Relaxed surfaces of InSn2Se2Br (P21/m)

Miller indices refer to the conventional cell with roughly a = 13.5 Å, b = 4.2 Å, c = 6.4 Å, beta = 112.0°. A slab's termination, or an adsorbate's site, needn't be the most stable one. Unless it was free, the lattice is the bulk crystal's, which may come from another functional.

A (101) slab (6 Br, 6 In, 12 Se and 12 Sn atoms), relaxed in r2SCAN+rVV10:
36
Lattice="4.1863 0 0 0 16.7989 0 0 0 30.1151" pbc="T T F"
Br 1.047 2.039 7.209
Sn 3.14 16.646 7.808
Se 1.047 14.905 8.841
Sn 3.14 12.57 9.371
In 1.047 3.108 9.83
Se 3.14 0.973 10.308
Se 1.047 10.826 10.296
In 3.14 8.417 10.502
Sn 1.047 16.02 11.269
Se 3.14 13.677 11.867
Br 1.047 6.396 11.976
Sn 3.14 3.896 12.58
Sn 1.047 11.961 12.758
Br 3.14 9.449 13.292
Se 1.047 2.213 13.499
Sn 3.14 16.524 14.165
In 1.047 7.542 14.658
Se 3.14 5.102 15.031
Se 1.047 14.86 15.084
In 3.14 12.421 15.457
Sn 1.047 3.439 15.95
Se 3.14 0.95 16.616
Br 1.047 10.513 16.823
Sn 3.14 8.001 17.357
Sn 1.047 16.066 17.535
Br 3.14 13.566 18.14
Se 1.047 6.285 18.248
Sn 3.14 3.942 18.846
In 1.047 11.546 19.613
Se 1.047 2.19 19.807
Se 3.14 9.136 19.819
In 3.14 0.055 20.285
Sn 1.047 7.392 20.744
Se 3.14 5.057 21.274
Sn 1.047 3.316 22.307
Br 3.14 1.125 22.906

A (100) slab (2 Br, 2 In, 4 Se and 4 Sn atoms), relaxed in r2SCAN+rVV10:
12
Lattice="4.1863 0 0 0 6.2384 0 0 0 25.8255" pbc="T T F"
Br 1.047 4.726 7.424
In 1.047 1.105 8.519
Sn 3.14 3.689 9.421
Se 3.14 0.015 10.355
Se 1.047 3.208 11.438
Sn 1.047 5.757 12.343
Sn 3.14 2.207 13.482
Se 3.14 4.756 14.387
Se 1.047 1.71 15.47
Sn 1.047 4.276 16.404
In 3.14 0.621 17.306
Br 3.14 3.239 18.401

A (201) slab (6 Br, 6 In, 12 Se and 12 Sn atoms), relaxed in r2SCAN+rVV10:
36
Lattice="4.1863 0 0 0 21.3368 0 0 0 30.1182" pbc="T T F"
Br 1.047 2.881 7.361
Sn 3.14 0.886 8.385
In 1.047 4.435 9.743
Se 1.047 20.701 9.759
Se 3.14 2.467 10.605
Sn 3.14 18.601 10.776
Br 1.047 8.084 11.099
Sn 1.047 0.918 11.929
Se 1.047 17.05 12.045
Sn 3.14 6.082 12.069
In 3.14 14.832 12.791
Se 3.14 20.181 12.995
Se 1.047 4.482 13.41
In 1.047 9.576 13.561
Sn 1.047 18.62 14.24
Se 3.14 7.593 14.345
Sn 3.14 2.469 14.461
Br 1.047 13.321 14.86
Br 3.14 16.483 15.259
Sn 1.047 5.998 15.658
Se 1.047 0.874 15.773
Sn 3.14 11.184 15.878
In 3.14 20.228 16.557
Se 3.14 3.985 16.709
Se 1.047 9.623 17.124
In 1.047 14.972 17.327
Sn 1.047 2.385 18.049
Se 3.14 12.754 18.073
Sn 3.14 7.549 18.189
Br 3.14 0.383 19.019
Sn 1.047 11.203 19.342
Se 1.047 6 19.513
In 3.14 4.032 20.375
Se 3.14 9.102 20.359
Sn 1.047 7.581 21.734
Br 3.14 5.586 22.758
